Relaxed structures from a DFT study of Si substituting for Sc at the Σ3 (112)[1-10] symmetric tilt grain boundary in L12 Al3Sc

They can include metastable forms and reference structures, such as a clean host or a free molecule. Learned potentials proposed many of the starting structures, and made any amorphous part.

A periodic cell (Al180Sc59Si), relaxed in r2SCAN with the first 40 atoms held:
240
Lattice="11.5587 7.0782 0 -11.5587 7.0782 0 0 0 25.6101" pbc="T T T"
Sc 0 2.244 0.125
Sc 0 9.322 0.125
Al -7.167 4.613 0.354
Al -4.392 4.613 0.354
Al 4.392 4.613 0.354
Al 7.167 4.613 0.354
Al -1.486 4.699 0.416
Al 1.485 4.699 0.416
Al -1.486 11.777 0.416
Al 1.485 11.777 0.416
Sc -2.957 2.21 0.86
Sc 2.957 2.21 0.86
Al -5.78 9.195 0.866
Al 5.779 9.195 0.866
Sc -2.957 9.288 0.86
Sc 2.957 9.288 0.86
Al -10.169 7.025 1.826
Al -1.39 7.025 1.826
Al 1.39 7.025 1.826
Al 10.169 7.025 1.826
Al -7.186 6.944 1.862
Al -4.374 6.944 1.862
Al 4.373 6.943 1.862
Al 7.185 6.943 1.862
Al -5.78 4.835 23.697
Sc -2.883 4.805 23.654
Sc 2.883 4.805 23.654
Al 5.779 4.835 23.697
Sc -2.883 11.883 23.654
Sc 2.883 11.883 23.654
Al 0 4.733 23.753
Al 0 11.811 23.753
Al -9.997 7.127 24.718
Al -1.562 7.127 24.718
Al 1.562 7.127 24.718
Al 9.997 7.127 24.718
Al -7.208 7.172 24.718
Al -4.351 7.172 24.718
Al 4.351 7.172 24.718
Al 7.208 7.172 24.718
Al -2.9 4.564 2.746
Al 2.902 4.564 2.745
Al -2.9 11.64 2.745
Al 2.902 11.64 2.744
Sc -5.778 4.555 2.777
Sc 0.001 4.607 2.776
Sc 5.779 4.556 2.777
Sc 0.001 11.685 2.776
Al -1.423 2.21 3.41
Al 1.425 2.212 3.412
Al -1.423 9.288 3.414
Al 1.424 9.29 3.415
Al -7.221 9.27 3.472
Al -4.335 9.27 3.473
Al 4.337 9.269 3.472
Al 7.223 9.271 3.473
Al 0.002 14.046 4.349
Al -5.777 6.948 4.357
Al 5.778 6.949 4.356
Sc -8.67 6.95 4.354
Sc -2.882 6.953 4.361
Al 0.001 6.968 4.352
Sc 2.884 6.953 4.359
Sc 8.673 6.951 4.354
Al -7.221 4.595 5.23
Al -4.33 4.596 5.229
Al -1.442 4.606 5.224
Al 1.446 4.605 5.223
Al 4.334 4.596 5.23
Al 7.225 4.596 5.228
Al -1.444 11.681 5.221
Al 1.448 11.68 5.221
Al -2.883 2.234 5.981
Sc 0.001 2.237 5.971
Al 2.886 2.236 5.982
Sc -5.778 9.298 5.998
Al -2.88 9.312 5.989
Sc 0.001 9.313 5.983
Al 2.884 9.313 5.99
Sc 5.781 9.299 5.998
Al -10.113 6.941 6.861
Al -7.222 6.93 6.863
Al -4.321 6.933 6.867
Al -1.439 6.941 6.875
Al 1.444 6.94 6.874
Al 4.324 6.933 6.867
Al 7.224 6.93 6.861
Al 10.118 6.942 6.86
Al 0.002 11.669 7.746
Al -5.773 4.571 7.755
Sc -2.888 4.584 7.771
Al 0.003 4.589 7.756
Sc 2.895 4.584 7.77
Al 5.777 4.571 7.755
Sc -2.893 11.661 7.766
Sc 2.897 11.661 7.767
Al -1.438 2.204 8.454
Al 1.444 2.205 8.454
Al -7.225 9.272 8.462
Al -4.328 9.274 8.473
Al -1.433 9.296 8.482
Al 1.437 9.296 8.484
Al 4.332 9.274 8.472
Al 7.228 9.272 8.464
Al -8.643 6.921 9.376
Sc -5.757 6.927 9.356
Al -2.879 6.923 9.407
Al 2.884 6.922 9.408
Sc 5.759 6.926 9.355
Al 8.647 6.921 9.378
Sc 0.001 6.956 9.396
Sc 0.002 14.02 9.385
Al -1.495 11.755 10.381
Al 1.5 11.754 10.38
Al -4.324 4.64 10.496
Al 4.331 4.639 10.494
Al -7.187 4.651 10.502
Al -1.441 4.659 10.471
Al 1.447 4.659 10.472
Al 7.192 4.65 10.501
Sc -2.878 2.235 10.821
Sc 2.882 2.237 10.821
Sc -2.889 9.344 10.846
Sc 2.892 9.344 10.847
Al 0.002 2.28 10.875
Al -5.788 9.313 10.887
Al 5.79 9.313 10.886
Al 0.002 9.396 10.95
Al -9.993 7.018 11.899
Al -7.19 6.989 11.918
Al -4.285 6.975 11.933
Al -1.473 6.997 11.932
Al 1.474 6.997 11.932
Al 4.286 6.977 11.932
Al 7.192 6.986 11.915
Al 9.996 7.017 11.898
Sc 0.003 11.916 12.934
Al -1.393 2.47 13.145
Al 1.398 2.473 13.147
Al -4.404 9.539 13.149
Al -7.203 9.606 13.139
Al 7.207 9.604 13.141
Al -1.485 9.459 13.213
Al 1.488 9.458 13.215
Al 4.406 9.536 13.15
Al -5.715 4.989 13.642
Al 5.716 4.99 13.642
Sc -2.795 4.892 13.696
Sc 2.794 4.892 13.696
Sc -2.981 11.958 13.656
Sc 2.983 11.957 13.657
Si 0.001 4.908 13.885
Al -10.168 7.162 14.607
Al -7.17 7.24 14.647
Al 7.171 7.238 14.648
Al 10.171 7.163 14.606
Al -4.345 7.225 14.671
Al -1.388 7.196 14.689
Al 1.388 7.195 14.69
Al 4.347 7.224 14.671
Al -2.881 2.517 15.52
Al 2.881 2.515 15.518
Sc 0 2.51 15.576
Sc -5.789 9.616 15.572
Al -2.907 9.617 15.554
Sc 0 9.57 15.589
Al 2.908 9.616 15.555
Sc 5.79 9.615 15.572
Al -1.421 11.969 16.195
Al 1.422 11.97 16.194
Al -7.209 4.901 16.272
Al -4.323 4.894 16.278
Al -1.439 4.867 16.326
Al 1.44 4.868 16.326
Al 4.322 4.893 16.279
Al 7.21 4.902 16.272
Al 0 0.123 17.14
Sc -8.674 7.211 17.145
Sc 8.674 7.212 17.145
Al -5.778 7.216 17.156
Sc -2.883 7.212 17.177
Al 0 7.205 17.187
Sc 2.884 7.212 17.179
Al 5.779 7.216 17.157
Al -1.444 2.474 18.032
Al 1.442 2.474 18.033
Al -7.234 9.567 18.026
Al -4.339 9.566 18.034
Al -1.447 9.56 18.035
Al 1.447 9.56 18.036
Al 4.339 9.565 18.032
Al 7.232 9.567 18.026
Al -2.888 4.842 18.816
Sc 0.001 4.839 18.818
Al 2.887 4.843 18.817
Sc -5.779 4.859 18.803
Sc 5.778 4.859 18.803
Al -2.884 11.924 18.784
Sc 0 11.923 18.775
Al 2.882 11.924 18.785
Al -10.119 7.203 19.67
Al -7.234 7.22 19.661
Al -4.331 7.221 19.67
Al -1.441 7.211 19.689
Al 1.441 7.21 19.689
Al 4.332 7.22 19.671
Al 7.232 7.22 19.66
Al 10.118 7.205 19.669
Sc -2.895 2.48 20.575
Al 0 2.468 20.558
Sc 2.893 2.48 20.576
Al -5.781 9.578 20.556
Sc -2.896 9.562 20.572
Al 0 9.556 20.558
Sc 2.895 9.562 20.573
Al 5.78 9.577 20.557
Al -1.434 4.843 21.295
Al 1.433 4.845 21.295
Al -7.232 4.873 21.275
Al -4.334 4.869 21.281
Al 4.334 4.869 21.282
Al 7.231 4.873 21.274
Al -1.433 11.925 21.282
Al 1.432 11.927 21.281
Sc -5.781 7.216 22.142
Sc 5.782 7.215 22.143
Sc 0 0.105 22.211
Al -8.657 7.208 22.191
Al -2.905 7.211 22.195
Sc 0 7.183 22.216
Al 2.905 7.211 22.195
Al 8.656 7.208 22.191
Al -1.496 2.385 23.185
Al 1.494 2.385 23.184
Al -1.496 9.465 23.183
Al 1.494 9.465 23.184
Al -7.199 9.497 23.295
Al -4.361 9.498 23.293
Al 4.359 9.497 23.298
Al 7.197 9.498 23.294

A periodic cell (Al180Sc59Si), relaxed in r2SCAN with the first 40 atoms held:
240
Lattice="11.5587 7.0782 0 -11.5587 7.0782 0 0 0 25.6101" pbc="T T T"
Sc 0 2.244 0.125
Sc 0 9.322 0.125
Al -7.167 4.613 0.354
Al -4.392 4.613 0.354
Al 4.392 4.613 0.354
Al 7.167 4.613 0.354
Al -1.486 4.699 0.416
Al 1.485 4.699 0.416
Al -1.486 11.777 0.416
Al 1.485 11.777 0.416
Sc -2.957 2.21 0.86
Sc 2.957 2.21 0.86
Al -5.78 9.195 0.866
Al 5.779 9.195 0.866
Sc -2.957 9.288 0.86
Sc 2.957 9.288 0.86
Al -10.169 7.025 1.826
Al -1.39 7.025 1.826
Al 1.39 7.025 1.826
Al 10.169 7.025 1.826
Al -7.186 6.944 1.862
Al -4.374 6.944 1.862
Al 4.373 6.943 1.862
Al 7.185 6.943 1.862
Al -5.78 4.835 23.697
Sc -2.883 4.805 23.654
Sc 2.883 4.805 23.654
Al 5.779 4.835 23.697
Sc -2.883 11.883 23.654
Sc 2.883 11.883 23.654
Al 0 4.733 23.753
Al 0 11.811 23.753
Al -9.997 7.127 24.718
Al -1.562 7.127 24.718
Al 1.562 7.127 24.718
Al 9.997 7.127 24.718
Al -7.208 7.172 24.718
Al -4.351 7.172 24.718
Al 4.351 7.172 24.718
Al 7.208 7.172 24.718
Al -2.9 4.573 2.745
Al 2.899 4.572 2.742
Al -2.9 11.651 2.736
Al 2.902 11.652 2.742
Sc -5.78 4.563 2.777
Sc 0 4.618 2.779
Sc 5.776 4.562 2.772
Sc 0.002 11.696 2.774
Al -1.423 2.222 3.407
Al 1.423 2.223 3.41
Al -1.423 9.298 3.403
Al 1.423 9.301 3.406
Al -7.225 9.279 3.468
Al -4.338 9.279 3.466
Al 4.334 9.28 3.469
Al 7.221 9.281 3.469
Al -0.001 6.984 4.349
Al 5.775 6.965 4.348
Sc 8.676 6.968 4.349
Al 0.003 14.065 4.347
Sc -8.673 6.968 4.357
Al -5.78 6.962 4.354
Sc -2.885 6.967 4.358
Sc 2.879 6.968 4.353
Al -7.225 4.614 5.229
Al -4.334 4.614 5.229
Al -1.446 4.623 5.225
Al 1.441 4.624 5.224
Al 4.326 4.612 5.217
Al 7.221 4.612 5.202
Al -1.438 11.703 5.201
Al 1.452 11.7 5.213
Al -2.883 2.259 5.983
Sc -0.001 2.261 5.978
Al 2.881 2.256 5.99
Sc -5.78 9.317 5.995
Al -2.883 9.326 5.975
Sc -0.003 9.337 5.972
Al 2.879 9.334 5.987
Sc 5.776 9.319 5.996
Al 7.226 6.965 6.838
Al -10.117 6.97 6.866
Al -7.232 6.957 6.864
Al -4.331 6.953 6.86
Al -1.44 6.966 6.872
Al 1.435 6.969 6.87
Al 4.317 6.959 6.851
Al 10.124 6.979 6.852
Al 5.771 4.606 7.697
Sc -2.887 11.692 7.684
Al 0.011 11.704 7.713
Al -5.782 4.594 7.755
Sc -2.897 4.614 7.769
Al -0.004 4.619 7.754
Sc 2.891 4.612 7.761
Sc 2.894 11.689 7.764
Al -1.437 2.247 8.479
Al 1.435 2.248 8.485
Al -7.225 9.306 8.481
Al -4.329 9.31 8.467
Al -1.433 9.329 8.471
Al 1.425 9.328 8.483
Al 4.321 9.3 8.47
Al 7.224 9.299 8.468
Sc -5.784 6.952 9.34
Sc 5.768 6.952 9.318
Al 8.651 6.951 9.345
Al -8.659 6.955 9.389
Al -2.909 6.967 9.396
Sc -0.007 6.98 9.413
Al 2.897 6.957 9.381
Sc -0.001 14.062 9.4
Al 7.184 4.64 10.226
Al -1.435 11.744 10.199
Al -1.506 4.694 10.395
Al 1.485 4.689 10.363
Al 1.484 11.768 10.389
Al -7.203 4.66 10.477
Al -4.359 4.666 10.494
Al 4.359 4.657 10.479
Sc -2.897 2.253 10.853
Al -0.008 2.349 10.948
Sc 2.89 2.273 10.865
Al -5.763 9.323 10.906
Sc 2.876 9.35 10.855
Al 5.771 9.332 10.889
Sc -2.882 9.385 10.851
Al -0.015 9.414 10.966
Al 7.197 6.938 11.879
Al -10.022 7.014 11.928
Al -7.213 6.984 11.922
Al -4.351 6.987 11.926
Al -1.571 7.024 11.924
Al 1.558 7.038 11.92
Al 4.359 6.971 11.921
Al 9.992 7.054 11.895
Si -2.987 11.791 12.463
Sc 0.012 4.835 12.932
Sc -0.194 11.91 12.935
Al -1.478 2.373 13.232
Al 1.485 2.368 13.233
Al 1.457 9.485 13.232
Al 4.387 9.538 13.169
Al 7.166 9.489 13.175
Al -7.107 9.568 13.162
Al -4.326 9.602 13.217
Al -1.538 9.459 13.279
Al -5.785 4.946 13.688
Sc -2.963 4.855 13.66
Sc 3.005 4.875 13.664
Sc 2.936 11.95 13.658
Al 5.971 4.964 13.777
Al -10.224 7.115 14.627
Al 1.395 7.132 14.629
Al 10.124 7.118 14.639
Al -1.385 7.103 14.653
Al -7.176 7.214 14.663
Al -4.358 7.208 14.68
Al 4.431 7.203 14.658
Al 7.245 7.192 14.702
Al -2.891 2.493 15.557
Sc 0.016 2.473 15.594
Al 2.922 2.514 15.55
Sc 0.002 9.511 15.611
Sc -5.768 9.577 15.615
Al -2.892 9.569 15.591
Al 2.896 9.582 15.551
Sc 5.776 9.596 15.596
Al -1.417 4.847 16.221
Al 1.439 4.858 16.218
Al -1.447 11.919 16.162
Al 1.399 11.922 16.209
Al -7.226 4.872 16.276
Al -4.337 4.868 16.279
Al 4.361 4.865 16.297
Al 7.278 4.864 16.264
Sc -8.682 7.182 17.146
Al -0.005 0.088 17.154
Al -5.776 7.181 17.165
Sc -2.877 7.168 17.183
Al 0.01 7.157 17.167
Sc 2.902 7.182 17.152
Al 5.802 7.189 17.167
Sc 8.688 7.191 17.192
Al -1.435 2.453 18.033
Al 1.456 2.454 18.033
Al -7.222 9.54 18.045
Al -1.436 9.523 18.042
Al 1.45 9.528 18.035
Al 4.334 9.541 18.036
Al 7.229 9.542 18.041
Al -4.331 9.532 18.052
Sc -5.778 4.836 18.808
Al -2.878 4.816 18.801
Sc 0.005 4.814 18.787
Al 2.888 4.821 18.795
Sc 5.785 4.835 18.819
Al -2.873 11.896 18.796
Sc 0.007 11.893 18.789
Al 2.882 11.901 18.793
Al -10.115 7.186 19.674
Al -7.233 7.198 19.667
Al -4.325 7.197 19.676
Al -1.432 7.184 19.684
Al 1.447 7.183 19.677
Al 4.33 7.201 19.669
Al 7.233 7.199 19.673
Al 10.129 7.186 19.682
Sc -2.889 2.466 20.573
Al 0.006 2.457 20.559
Sc 2.898 2.469 20.576
Sc -2.89 9.545 20.57
Al 0.004 9.534 20.561
Sc 2.895 9.547 20.573
Al -5.777 9.56 20.567
Al 5.781 9.564 20.563
Al -1.428 4.831 21.288
Al 1.436 4.833 21.285
Al -7.23 4.858 21.278
Al -4.328 4.856 21.279
Al 4.332 4.857 21.282
Al 7.234 4.856 21.281
Al -1.428 11.909 21.288
Al 1.434 11.912 21.285
Sc -5.779 7.204 22.147
Sc 5.782 7.206 22.145
Sc 0.002 0.096 22.215
Al -8.655 7.202 22.192
Al -2.901 7.202 22.191
Sc 0.004 7.173 22.216
Al 2.906 7.202 22.192
Al 8.658 7.202 22.193
Al -1.493 2.383 23.181
Al 1.495 2.382 23.182
Al -1.492 9.462 23.178
Al 1.494 9.461 23.181
Al -7.199 9.495 23.291
Al -4.358 9.495 23.285
Al 4.359 9.494 23.295
Al 7.2 9.495 23.291

A periodic cell (Al180Sc59Si), relaxed in r2SCAN with the first 40 atoms held:
240
Lattice="11.5587 7.0782 0 -11.5587 7.0782 0 0 0 25.6101" pbc="T T T"
Sc 0 2.244 0.125
Sc 0 9.322 0.125
Al -7.167 4.613 0.354
Al -4.392 4.613 0.354
Al 4.392 4.613 0.354
Al 7.167 4.613 0.354
Al -1.486 4.699 0.416
Al 1.485 4.699 0.416
Al -1.486 11.777 0.416
Al 1.485 11.777 0.416
Sc -2.957 2.21 0.86
Sc 2.957 2.21 0.86
Al -5.78 9.195 0.866
Al 5.779 9.195 0.866
Sc -2.957 9.288 0.86
Sc 2.957 9.288 0.86
Al -10.169 7.025 1.826
Al -1.39 7.025 1.826
Al 1.39 7.025 1.826
Al 10.169 7.025 1.826
Al -7.186 6.944 1.862
Al -4.374 6.944 1.862
Al 4.373 6.943 1.862
Al 7.185 6.943 1.862
Al -5.78 4.835 23.697
Sc -2.883 4.805 23.654
Sc 2.883 4.805 23.654
Al 5.779 4.835 23.697
Sc -2.883 11.883 23.654
Sc 2.883 11.883 23.654
Al 0 4.733 23.753
Al 0 11.811 23.753
Al -9.997 7.127 24.718
Al -1.562 7.127 24.718
Al 1.562 7.127 24.718
Al 9.997 7.127 24.718
Al -7.208 7.172 24.718
Al -4.351 7.172 24.718
Al 4.351 7.172 24.718
Al 7.208 7.172 24.718
Al 2.902 4.561 2.747
Al -2.899 11.642 2.747
Al 2.902 11.639 2.747
Sc -5.779 4.555 2.777
Al -2.899 4.571 2.751
Sc 0.002 4.609 2.779
Sc 5.78 4.554 2.779
Sc 0.001 11.688 2.78
Al -1.425 2.213 3.416
Al 1.424 2.213 3.416
Al -1.424 9.292 3.422
Al 1.425 9.292 3.417
Al -7.222 9.269 3.474
Al -4.332 9.273 3.481
Al 4.337 9.27 3.474
Al 7.227 9.273 3.477
Al 5.781 6.947 4.356
Sc 8.678 6.95 4.367
Sc -8.673 6.953 4.357
Al -5.779 6.951 4.359
Sc -2.882 6.967 4.386
Al 0.002 6.974 4.357
Sc 2.885 6.954 4.357
Al 0.003 14.048 4.355
Al -7.225 4.595 5.231
Al -4.329 4.604 5.233
Al -1.443 4.614 5.231
Al 1.449 4.604 5.224
Al 4.335 4.594 5.231
Al 7.225 4.591 5.23
Al -1.438 11.678 5.228
Al 1.446 11.682 5.229
Al -2.879 2.241 5.991
Sc -0.005 2.24 5.98
Al 2.88 2.236 5.992
Sc -5.779 9.297 6.006
Al -2.879 9.324 6.025
Sc 0.001 9.319 5.992
Al 2.887 9.316 5.992
Sc 5.787 9.298 6
Al -10.122 6.944 6.876
Al -7.237 6.934 6.859
Al 1.446 6.948 6.868
Al 4.334 6.931 6.863
Al 7.235 6.936 6.869
Al 10.125 6.946 6.884
Al -4.326 6.953 6.885
Al -1.437 6.971 6.9
Sc -2.886 11.691 7.742
Al -5.774 4.566 7.753
Sc -2.89 4.607 7.779
Al 0.001 4.591 7.752
Sc 2.907 4.584 7.782
Al 5.794 4.555 7.767
Al -0.01 11.653 7.776
Sc 2.885 11.662 7.786
Al -1.43 2.219 8.479
Al 1.428 2.218 8.476
Al -7.229 9.27 8.472
Al 1.431 9.292 8.485
Al 4.34 9.273 8.464
Al 7.24 9.274 8.47
Al -4.291 9.301 8.56
Al -1.485 9.318 8.612
Sc -5.808 6.905 9.319
Sc 5.789 6.917 9.341
Al -8.669 6.929 9.392
Sc 0.037 6.934 9.388
Al 2.922 6.929 9.384
Al 8.662 6.899 9.409
Al -2.894 7.009 9.442
Sc -0.006 14.014 9.422
Al -1.493 4.692 10.388
Al 1.501 4.673 10.383
Al 1.486 11.732 10.412
Al -7.193 4.641 10.502
Al -4.354 4.643 10.466
Al 4.39 4.622 10.52
Al 7.227 4.559 10.511
Al -1.576 11.61 10.509
Sc -2.879 2.248 10.843
Sc 2.871 2.251 10.846
Sc 2.912 9.322 10.839
Al -0.006 2.324 10.941
Al -5.786 9.248 10.886
Al -0.009 9.35 10.943
Al 5.795 9.298 10.884
Si -3.052 9.2 10.982
Al -10.021 7.021 11.916
Al -7.234 6.976 11.913
Al -4.379 6.95 11.91
Al 1.595 7.017 11.91
Al 4.373 6.969 11.917
Al 7.216 6.95 11.908
Al 10.008 7.004 11.924
Al -1.542 7.068 11.869
Sc 0.011 4.838 12.931
Sc 0.023 11.927 12.99
Al -7.166 9.547 13.142
Al -1.536 9.525 13.098
Al 4.406 9.546 13.15
Al -4.398 9.575 13.122
Al -1.48 2.385 13.212
Al 1.48 2.383 13.216
Al 1.503 9.454 13.195
Al 7.182 9.544 13.153
Sc -2.953 4.902 13.628
Al 5.786 4.964 13.628
Sc 2.963 4.863 13.666
Al -5.777 4.953 13.67
Sc 2.961 11.939 13.666
Sc -2.95 11.977 13.687
Al -10.158 7.142 14.632
Al 1.375 7.138 14.615
Al -4.368 7.237 14.64
Al -1.405 7.182 14.58
Al 10.177 7.153 14.636
Al -7.179 7.219 14.658
Al 4.373 7.221 14.66
Al 7.188 7.225 14.661
Al -2.894 2.524 15.541
Al 2.901 2.515 15.547
Al -2.899 9.592 15.508
Sc -0.008 9.562 15.543
Al 2.902 9.59 15.539
Sc 0.002 2.477 15.579
Sc -5.78 9.605 15.57
Sc 5.787 9.601 15.575
Al -1.418 4.886 16.186
Al 1.425 4.87 16.207
Al -1.42 11.947 16.217
Al 1.424 11.946 16.209
Al -7.218 4.883 16.271
Al -4.327 4.893 16.261
Al 4.335 4.885 16.271
Al 7.222 4.885 16.269
Sc -2.882 7.213 17.139
Al -0.003 7.195 17.14
Al 0.004 0.106 17.154
Sc -8.668 7.199 17.158
Al -5.774 7.207 17.154
Sc 2.88 7.2 17.151
Al 5.78 7.203 17.152
Sc 8.676 7.2 17.158
Al -1.444 2.471 18.021
Al 1.446 2.466 18.024
Al -1.441 9.55 18.009
Al 1.443 9.547 18.012
Al -7.226 9.554 18.029
Al -4.332 9.555 18.023
Al 4.333 9.553 18.024
Al 7.228 9.556 18.026
Sc -5.777 4.849 18.798
Al -2.88 4.838 18.78
Sc 0 4.834 18.771
Al 2.882 4.835 18.787
Sc 5.78 4.849 18.796
Al -2.88 11.909 18.786
Sc 0.002 11.909 18.778
Al 2.884 11.911 18.788
Al -10.118 7.198 19.671
Al -7.228 7.211 19.66
Al -4.325 7.212 19.656
Al -1.439 7.201 19.663
Al 1.437 7.201 19.665
Al 4.327 7.212 19.658
Al 7.232 7.211 19.66
Al 10.121 7.199 19.671
Al 0.001 9.545 20.545
Sc -2.893 2.476 20.564
Al 0 2.469 20.55
Sc 2.893 2.476 20.567
Al -5.778 9.571 20.55
Sc -2.892 9.554 20.564
Sc 2.893 9.554 20.564
Al 5.779 9.573 20.552
Al -1.433 4.842 21.278
Al 1.431 4.842 21.279
Al -7.227 4.865 21.275
Al -4.327 4.867 21.271
Al 4.33 4.865 21.274
Al 7.229 4.864 21.273
Al -1.432 11.918 21.281
Al 1.433 11.918 21.281
Sc -5.778 7.212 22.139
Sc 5.78 7.213 22.138
Sc 0.001 0.102 22.208
Al -8.655 7.206 22.189
Al -2.902 7.206 22.185
Sc 0 7.181 22.206
Al 2.903 7.207 22.188
Al 8.656 7.207 22.188
Al -1.494 2.385 23.177
Al 1.492 2.385 23.177
Al -1.494 9.463 23.176
Al 1.493 9.463 23.177
Al -7.2 9.495 23.287
Al -4.36 9.497 23.285
Al 4.359 9.496 23.287
Al 7.199 9.497 23.286
